Relaxed surfaces of TaVC (P3m1)

Miller indices refer to the conventional cell with roughly a = 3.0 Å, c = 4.7 Å. A slab's termination, or an adsorbate's site, needn't be the most stable one. Unless it was free, the lattice is the bulk crystal's, which may come from another functional.

A (0001) slab (3 C, 3 Ta and 3 V atoms), relaxed in r2SCAN with the first 3 atoms held:
9
Lattice="3.0105 0 0 -1.5052 2.6071 0 0 0 26.7332" pbc="T T F"
V 0 1.738 12.174
C 1.505 0.869 13.257
Ta 0 0 14.56
V 0 1.738 7.473
C 1.505 0.869 8.471
Ta 0 0 9.808
V 0 1.738 16.927
C 1.505 0.869 17.985
Ta 0 0 19.268

A (01-11) slab (7 C, 7 Ta and 7 V atoms), relaxed in r2SCAN with the first 9 atoms held:
21
Lattice="3.0105 0 0 -1.5052 5.3952 0 0 0 28.9638" pbc="T T F"
V 1.505 4.991 12.015
C 1.505 0.964 12.253
Ta 0 2.525 12.384
V 1.505 0.856 14.298
C 0 2.224 14.535
Ta 1.505 3.785 14.666
V 0 2.116 16.58
C 1.505 3.484 16.818
Ta 0 5.045 16.949
C 0.002 3.794 7.562
V 1.507 2.491 7.688
Ta 1.507 5.303 7.828
V 0.001 3.727 9.777
C 1.506 5.091 9.962
Ta 1.506 1.253 10.098
V 1.505 3.372 18.868
C 0 4.755 19.083
Ta 0 0.926 19.221
V 0 4.719 21.081
Ta 1.505 2.166 21.434
C 0 0.632 21.479

A (01-12) slab (9 C, 9 Ta and 9 V atoms), relaxed in r2SCAN with the first 9 atoms held:
27
Lattice="3.0105 0 0 0 7.0356 0 0 0 29.5043" pbc="T T F"
Ta 1.505 5.801 12.701
C 0 4.282 13.083
V 1.505 2.911 13.303
Ta 0 0.697 14.451
C 1.505 6.214 14.834
V 0 4.843 15.053
Ta 1.505 2.629 16.202
C 0 1.111 16.584
V 1.505 6.775 16.803
Ta 0 6.963 7.561
C 1.505 5.47 7.768
V 0 4.225 8.254
Ta 1.505 1.932 9.179
C 0 0.416 9.6
V 1.505 6.111 9.865
Ta 0 3.871 10.944
C 1.505 2.352 11.323
V 0 0.991 11.543
Ta 0 4.556 17.959
C 1.505 3.034 18.338
V 0 1.661 18.569
Ta 1.505 6.486 19.673
C 0 4.96 20.06
V 1.505 3.586 20.285
Ta 0 1.379 21.373
V 0 5.617 21.906
C 1.505 6.95 21.9

A (01-13) slab (10 C, 10 Ta and 10 V atoms), relaxed in r2SCAN with the first 10 atoms held:
30
Lattice="3.0105 0 0 -1.5052 9.1371 0 0 0 28.1741" pbc="T T F"
C 0 5.281 12.16
V 1.505 3.977 12.637
Ta 0 8.93 12.841
C 1.505 7.513 13.507
V 0 6.209 13.985
Ta 0 2.025 14.189
C 1.505 0.607 14.855
V 1.505 8.44 15.333
Ta 1.505 4.256 15.537
C 0 2.839 16.203
Ta 1.505 9.062 7.576
C 0 7.644 8.086
Ta 1.505 2.245 8.83
V 1.505 6.521 8.785
C 0 0.846 9.477
V 0 8.713 9.99
Ta 0 4.476 10.131
C 1.505 3.059 10.817
V 0 1.766 11.279
Ta 1.505 6.702 11.493
V 1.505 1.53 16.696
Ta 0 6.477 16.889
C 1.505 5.046 17.555
V 0 3.738 18.016
Ta 1.505 8.683 18.221
C 0 7.235 18.909
V 1.505 5.958 19.311
Ta 1.505 1.801 19.497
C 0 0.474 20.291
V 0 8.315 20.578
